Relaxed structures: P4/mmm TiAl(110) on Pm-3m PrHg(110)

4 cells of TiAl(110) on 3 of PrHg(110), with [1-10] along [001]; the film is strained by −0.1% and −3.6% in the plane and +2.1% along its normal. The learned potential PET-MAD placed the film on the substrate, for up to three pairs of terminations. DFT then relaxed up to 6 Å on each side of the interface, with the rest of the substrate held and the rest of the film rigid, and the same atoms of each slab alone.

The interface (24 Al, 15 Hg, 15 Pr and 24 Ti atoms), relaxed in r2SCAN+rVV10:
78
Lattice="3.8251 0 0 0 16.2286 0 0 0 38.4" pbc="T T F"
Pr 3.822 5.393 7.233
Pr 3.822 10.802 7.233
Pr 3.822 16.212 7.233
Hg 1.91 2.689 7.423
Hg 1.91 8.098 7.423
Hg 1.91 13.508 7.423
Hg 1.92 0.001 9.908
Hg 1.92 5.41 9.908
Hg 1.92 10.82 9.908
Pr 0.002 2.701 10.148
Pr 0.002 8.111 10.148
Pr 0.002 13.521 10.148
Pr 0 0 12.864
Hg 1.913 2.705 12.864
Pr 0 5.41 12.864
Hg 1.913 8.114 12.864
Pr 0 10.819 12.864
Hg 1.913 13.524 12.864
Hg 1.881 5.421 15.445
Hg 1.899 10.877 15.522
Hg 1.898 16.196 15.52
Pr 3.795 13.535 15.611
Pr 3.724 2.717 15.703
Pr 3.723 8.123 15.702
Hg 1.926 13.527 18.19
Pr 0.104 0.175 18.337
Pr 0.103 5.422 18.266
Pr 0.103 10.66 18.338
Hg 2.009 2.864 18.701
Hg 2.01 7.979 18.708
Ti 2.022 5.428 20.943
Al 0.117 7.542 20.949
Al 0.117 3.316 20.951
Ti 2.037 13.546 20.981
Ti 2.033 1.224 21.052
Ti 2.033 9.635 21.052
Al 0.122 11.602 21.228
Al 0.123 15.488 21.232
Al 2.03 3.393 22.967
Ti 0.118 5.43 22.955
Al 2.03 7.467 22.966
Ti 0.119 1.368 23.07
Ti 0.119 9.491 23.069
Al 2.033 11.536 23.109
Al 2.033 15.552 23.111
Ti 0.12 13.544 23.154
Al 0.119 3.42 25.041
Ti 2.031 5.43 25.039
Al 0.119 7.44 25.041
Ti 2.032 1.403 25.085
Ti 2.032 9.457 25.085
Al 0.119 11.504 25.106
Ti 2.031 13.544 25.133
Al 0.119 15.584 25.106
Ti 0.119 1.373 27.1
Al 2.031 3.401 27.103
Ti 0.119 5.43 27.1
Al 2.031 7.458 27.103
Ti 0.119 9.487 27.1
Al 2.031 11.515 27.103
Ti 0.119 13.544 27.1
Al 2.031 15.572 27.103
Ti 2.033 1.371 29.116
Al 0.119 3.4 29.139
Ti 2.033 5.429 29.116
Al 0.119 7.457 29.139
Ti 2.033 9.486 29.116
Al 0.119 11.514 29.139
Ti 2.033 13.543 29.116
Al 0.119 15.572 29.139
Ti 0.116 1.373 31.124
Al 2.029 3.4 31.108
Ti 0.116 5.43 31.124
Al 2.029 7.457 31.108
Ti 0.116 9.487 31.124
Al 2.029 11.514 31.108
Ti 0.116 13.544 31.124
Al 2.029 15.571 31.108

The strained slab of P4/mmm TiAl(110) alone (24 Al and 24 Ti atoms), relaxed in r2SCAN+rVV10:
48
Lattice="3.8251 0 0 0 16.2286 0 0 0 23.04" pbc="T T F"
Ti 2.034 1.374 6.508
Al 0.121 3.402 6.48
Ti 2.034 5.431 6.508
Al 0.121 7.459 6.48
Ti 2.034 9.488 6.508
Al 0.121 11.516 6.48
Ti 2.034 13.545 6.507
Al 0.121 15.573 6.48
Ti 0.122 1.373 8.505
Al 2.034 3.402 8.45
Ti 0.122 5.431 8.505
Al 2.034 7.459 8.45
Ti 0.122 9.488 8.505
Al 2.034 11.517 8.45
Ti 0.122 13.545 8.505
Al 2.034 15.573 8.45
Ti 2.035 1.374 10.511
Al 0.123 3.402 10.501
Ti 2.035 5.431 10.511
Al 0.123 7.459 10.501
Ti 2.035 9.488 10.511
Al 0.123 11.517 10.501
Ti 2.035 13.545 10.511
Al 0.123 15.574 10.501
Ti 0.124 1.374 12.516
Al 2.036 3.402 12.519
Ti 0.124 5.431 12.516
Al 2.036 7.459 12.519
Ti 0.124 9.489 12.516
Al 2.036 11.516 12.519
Ti 0.124 13.546 12.516
Al 2.036 15.573 12.519
Ti 2.037 1.373 14.532
Ti 2.037 5.43 14.532
Ti 2.037 9.487 14.532
Ti 2.037 13.544 14.532
Al 0.124 3.401 14.555
Al 0.124 7.459 14.555
Al 0.124 11.516 14.555
Al 0.124 15.573 14.555
Ti 0.121 1.374 16.54
Al 2.034 3.401 16.524
Ti 0.121 5.431 16.54
Al 2.034 7.458 16.524
Ti 0.121 9.488 16.54
Al 2.034 11.515 16.524
Ti 0.121 13.546 16.54
Al 2.034 15.572 16.524
